Relaxed structures: Fm-3m VH2(111) on Cc Cu2SiSe3(010)

11 cells of VH2(111) on 2 of Cu2SiSe3(010), with [21-3] along [101]; the film is strained by +3.2% and −2.3% in the plane and −0.2% along its normal. The learned potential PET-MAD placed the film on the substrate, for up to three pairs of terminations. DFT then relaxed up to 6 Å on each side of the interface, with the rest of the substrate held and the rest of the film rigid, and the same atoms of each slab alone.

The interface (32 Cu, 88 H, 48 Se, 16 Si and 44 V atoms), relaxed in r2SCAN+rVV10:
228
Lattice="-4.5452 6.3166 0 -8.761 -6.3166 0 0 0 46.08" pbc="T T F"
Se -10.939 -0.908 7.111
Se -4.286 -0.908 7.111
Se -8.693 -3.877 7.269
Se -6.585 2.44 7.269
Si -10.57 -2.92 7.965
Si -8.462 3.396 7.965
Cu -12.743 0.263 8.115
Cu -6.09 0.263 8.115
Cu -10.049 -0.162 9.21
Cu -3.396 -0.162 9.21
Se -9.907 2.298 9.263
Se -3.254 2.298 9.263
Cu -7.656 -3.243 9.355
Cu -5.548 3.074 9.355
Se -7.686 -0.817 9.482
Se -5.579 5.5 9.482
Cu -4.398 -3.156 11.27
Se -11.027 -0.764 11.325
Se -4.374 -0.764 11.325
Si -6.551 -0.161 11.299
Cu -2.29 3.161 11.27
Si -4.443 6.156 11.299
Se -8.753 -4.074 11.378
Se -6.645 2.242 11.378
Se -7.706 -0.912 13.223
Se -5.598 5.404 13.223
Si -7.582 -3.311 13.293
Cu -9.979 -0.002 13.318
Cu -3.326 -0.002 13.318
Se -9.957 2.386 13.292
Se -3.304 2.386 13.292
Si -5.474 3.006 13.293
Se -8.721 -3.958 15.131
Se -6.614 2.358 15.131
Cu -13.252 -0.017 15.166
Cu -6.598 -0.017 15.166
Cu -10.979 -3.175 15.282
Se -10.994 -0.8 15.317
Se -4.341 -0.8 15.317
Cu -8.871 3.141 15.282
Cu -7.707 -3.161 17.13
Cu -5.599 3.156 17.13
Se -7.684 -0.773 17.156
Si -9.854 -0.152 17.155
Si -3.201 -0.152 17.155
Se -9.979 2.246 17.225
Se -3.326 2.246 17.225
Se -5.577 5.544 17.156
Se -8.738 -3.931 19.135
Si -10.909 -3.311 19.136
Se -11.033 -0.912 19.066
Se -4.38 -0.912 19.066
Se -6.63 2.386 19.135
Si -8.801 3.006 19.136
Cu -6.653 -0.002 19.161
Cu -4.545 6.314 19.161
Cu -9.925 -0.017 21.009
Cu -3.272 -0.017 21.009
Se -9.94 2.358 20.974
Se -3.287 2.358 20.974
Cu -7.652 -3.175 21.125
Cu -5.544 3.141 21.125
Se -7.667 -0.8 21.159
Se -5.56 5.517 21.159
Se -11.011 -0.773 22.999
Se -4.358 -0.773 22.999
Si -13.181 -0.152 22.997
Si -6.528 -0.152 22.997
Cu -8.925 3.156 22.973
Cu -2.272 3.156 22.973
Se -8.76 -4.071 23.068
Se -6.652 2.246 23.068
Se -7.729 -0.932 24.925
Se -10.006 2.267 24.85
Se -3.274 2.392 24.945
Se -5.569 5.426 24.938
Si -7.58 -3.317 24.986
Cu -3.273 0.016 24.975
Si -5.449 3 24.987
Cu -10.01 -0.097 25.058
Cu -8.796 3.154 26.611
Se -6.628 2.296 26.79
Se -8.621 -3.907 26.925
Cu -10.849 -3.127 26.859
Se -4.358 -0.871 26.864
Cu -6.57 -0.099 26.86
Cu -13.141 -0.012 26.859
Se -10.914 -0.791 27.143
Se -3.301 2.057 28.506
Cu -7.397 -2.91 28.733
Se -9.738 2.463 28.699
Se -5.621 5.412 28.738
Si -3.325 -0.241 28.831
Cu -5.554 2.711 28.925
Si -10.284 0.247 29.073
Se -7.328 -0.408 29.166
H -6.903 2.603 30.169
H -7.767 -3.25 30.346
H -4.901 -1.943 30.438
H -10.054 -1.637 30.418
H -12.558 0.224 30.393
H -1.653 1.886 30.437
H -4.623 0.777 30.489
H -4.115 3.745 30.502
H -2.184 -0.902 30.817
H -9.688 1.336 30.862
V -6.913 -4.792 30.991
V -3.428 2.16 31.039
V -6.681 -1.812 31.138
V -8.995 -0.239 31.09
V -0.969 0.346 31.112
V -6.359 0.989 31.075
V -8.747 2.796 31.083
V -5.899 3.924 31.113
V -9.42 -3.152 31.219
V -11.768 -1.281 31.194
V -3.856 -0.698 31.173
H -8.023 1.275 31.602
H -8.604 -4.659 31.674
H -5.933 -3.381 31.654
H -11.119 -2.873 31.691
H -8.379 -1.83 31.68
H -5.548 -0.513 31.685
H -10.714 0.028 31.722
H -2.729 0.629 31.679
H -5.203 2.326 31.677
H -7.63 4.05 31.688
H -4.748 5.176 31.698
H -7.343 -0.334 31.857
H -6.943 -4.752 32.839
H -6.609 -1.881 32.926
H -11.876 -1.298 32.931
H -9.092 -0.129 32.907
H -1.015 0.428 32.904
H -6.252 1.044 32.878
H -3.479 2.16 32.882
H -8.729 2.748 32.883
H -5.922 3.894 32.905
H -9.429 -3.026 32.952
H -3.819 -0.697 32.972
V -7.975 1.218 33.449
V -8.676 -4.563 33.478
V -5.894 -3.418 33.483
V -11.164 -2.845 33.506
V -8.338 -1.683 33.489
V -5.558 -0.513 33.498
V -10.799 0.029 33.482
V -2.737 0.638 33.484
V -5.191 2.357 33.485
V -7.641 4.064 33.508
V -4.837 5.215 33.489
H -7.617 -3.227 34.085
H -4.838 -2.071 34.09
H -10.076 -1.508 34.092
H -2.021 -0.912 34.086
H -7.282 -0.331 34.092
H -12.518 0.216 34.09
H -4.476 0.816 34.086
H -9.711 1.364 34.071
H -1.65 1.944 34.092
H -6.914 2.527 34.085
H -4.123 3.678 34.091
H -8.726 -4.533 35.307
H -5.923 -3.385 35.307
H -11.175 -2.811 35.307
H -3.121 -2.236 35.307
H -8.372 -1.662 35.307
H -5.57 -0.513 35.307
H -10.822 0.061 35.307
H -2.767 0.635 35.307
H -8.019 1.209 35.307
H -5.217 2.358 35.307
H -4.863 5.229 35.307
V -7.649 -3.205 35.895
V -4.846 -2.057 35.895
V -10.098 -1.482 35.895
V -2.043 -0.908 35.895
V -7.295 -0.334 35.895
V -12.547 0.24 35.895
V -4.493 0.815 35.895
V -9.744 1.389 35.895
V -1.69 1.963 35.895
V -6.942 2.537 35.895
V -4.139 3.686 35.895
H -6.922 -4.745 36.498
H -9.371 -3.023 36.498
H -6.569 -1.874 36.498
H -11.82 -1.3 36.498
H -3.766 -0.726 36.498
H -9.018 -0.152 36.498
H -0.964 0.423 36.498
H -6.215 0.997 36.498
H -3.413 2.145 36.498
H -8.665 2.72 36.498
H -5.862 3.868 36.498
H -7.64 -3.195 37.72
H -4.838 -2.046 37.72
H -10.09 -1.472 37.72
H -2.035 -0.898 37.72
H -7.287 -0.324 37.72
H -12.539 0.251 37.72
H -4.484 0.825 37.72
H -9.736 1.399 37.72
H -1.682 1.973 37.72
H -6.934 2.548 37.72
H -4.131 3.696 37.72
V -6.907 -4.74 38.245
V -9.356 -3.017 38.245
V -6.554 -1.869 38.245
V -11.806 -1.295 38.245
V -3.751 -0.72 38.245
V -9.003 -0.146 38.245
V -0.949 0.428 38.245
V -6.2 1.002 38.245
V -3.398 2.151 38.245
V -8.65 2.725 38.245
V -5.847 3.874 38.245
H -8.656 -4.549 39.013
H -5.854 -3.401 39.013
H -11.106 -2.826 39.013
H -8.303 -1.678 39.013
H -5.501 -0.529 39.013
H -10.752 0.045 39.013
H -2.698 0.619 39.013
H -7.95 1.193 39.013
H -5.147 2.342 39.013
H -7.597 4.065 39.013
H -4.794 5.213 39.013

The strained slab of Fm-3m VH2(111) alone (88 H and 44 V atoms), relaxed in r2SCAN+rVV10:
132
Lattice="-4.5452 6.3166 0 -8.761 -6.3166 0 0 0 22.4" pbc="T T F"
H -7.641 -3.221 6.841
H -4.838 -2.072 6.841
H -10.09 -1.498 6.841
H -2.036 -0.924 6.841
H -7.287 -0.349 6.841
H -12.539 0.225 6.841
H -4.485 0.799 6.841
H -9.737 1.373 6.841
H -1.682 1.948 6.841
H -6.934 2.522 6.841
H -4.132 3.67 6.841
V -6.925 -4.756 7.656
V -9.374 -3.033 7.656
V -6.572 -1.885 7.656
V -11.823 -1.311 7.656
V -3.769 -0.736 7.656
V -9.021 -0.162 7.656
V -0.966 0.412 7.656
V -6.218 0.986 7.656
V -3.416 2.135 7.656
V -8.667 2.709 7.656
V -5.865 3.857 7.656
H -8.641 -4.578 8.175
H -5.839 -3.429 8.175
H -11.091 -2.855 8.175
H -8.288 -1.706 8.175
H -5.486 -0.558 8.175
H -10.737 0.016 8.175
H -2.683 0.591 8.175
H -7.935 1.165 8.175
H -5.132 2.313 8.175
H -7.581 4.036 8.175
H -4.779 5.184 8.175
H -6.941 -4.736 9.401
H -9.39 -3.013 9.401
H -6.588 -1.864 9.401
H -11.839 -1.29 9.401
H -3.785 -0.716 9.401
H -9.037 -0.142 9.401
H -0.982 0.433 9.401
H -6.234 1.007 9.401
H -3.432 2.155 9.401
H -8.684 2.729 9.401
H -5.881 3.878 9.401
V -8.66 -4.556 9.995
V -5.858 -3.407 9.995
V -11.11 -2.833 9.995
V -8.307 -1.684 9.995
V -5.505 -0.536 9.995
V -10.756 0.038 9.995
V -2.702 0.613 9.995
V -7.954 1.187 9.995
V -5.151 2.335 9.995
V -7.601 4.058 9.995
V -4.798 5.207 9.995
H -7.586 -3.226 10.589
H -4.784 -2.078 10.589
H -10.035 -1.503 10.589
H -1.981 -0.929 10.589
H -7.233 -0.355 10.589
H -12.485 0.219 10.589
H -4.43 0.794 10.589
H -9.682 1.368 10.589
H -1.628 1.942 10.589
H -6.88 2.516 10.589
H -4.077 3.665 10.589
H -8.685 -4.539 11.81
H -5.883 -3.39 11.81
H -11.135 -2.816 11.81
H -8.332 -1.667 11.81
H -5.53 -0.519 11.81
H -10.781 0.055 11.81
H -2.727 0.63 11.81
H -7.979 1.204 11.81
H -5.176 2.352 11.81
H -7.626 4.075 11.81
H -4.823 5.224 11.81
V -7.608 -3.21 12.398
V -4.806 -2.062 12.398
V -10.057 -1.488 12.398
V -2.003 -0.913 12.398
V -7.255 -0.339 12.398
V -12.507 0.235 12.398
V -4.452 0.809 12.398
V -9.704 1.384 12.398
V -1.65 1.958 12.398
V -6.902 2.532 12.398
V -4.099 3.68 12.398
H -6.882 -4.751 13.002
H -9.331 -3.028 13.002
H -6.529 -1.88 13.002
H -11.78 -1.305 13.002
H -3.726 -0.731 13.002
H -8.978 -0.157 13.002
H -0.923 0.417 13.002
H -6.175 0.992 13.002
H -3.373 2.14 13.002
H -8.624 2.714 13.002
H -5.822 3.863 13.002
H -7.6 -3.2 14.223
H -4.798 -2.052 14.223
H -10.05 -1.477 14.223
H -1.995 -0.903 14.223
H -7.247 -0.329 14.223
H -12.499 0.245 14.223
H -4.444 0.82 14.223
H -9.696 1.394 14.223
H -1.642 1.968 14.223
H -6.894 2.542 14.223
H -4.091 3.691 14.223
V -6.867 -4.745 14.748
V -9.316 -3.023 14.748
V -6.513 -1.874 14.748
V -11.765 -1.3 14.748
V -3.711 -0.726 14.748
V -8.963 -0.151 14.748
V -0.908 0.423 14.748
V -6.16 0.997 14.748
V -3.358 2.146 14.748
V -8.609 2.72 14.748
V -5.807 3.868 14.748
H -8.616 -4.554 15.516
H -5.814 -3.406 15.516
H -11.066 -2.832 15.516
H -8.263 -1.683 15.516
H -5.46 -0.535 15.516
H -10.712 0.04 15.516
H -2.658 0.614 15.516
H -7.91 1.188 15.516
H -5.107 2.337 15.516
H -7.556 4.059 15.516
H -4.754 5.208 15.516
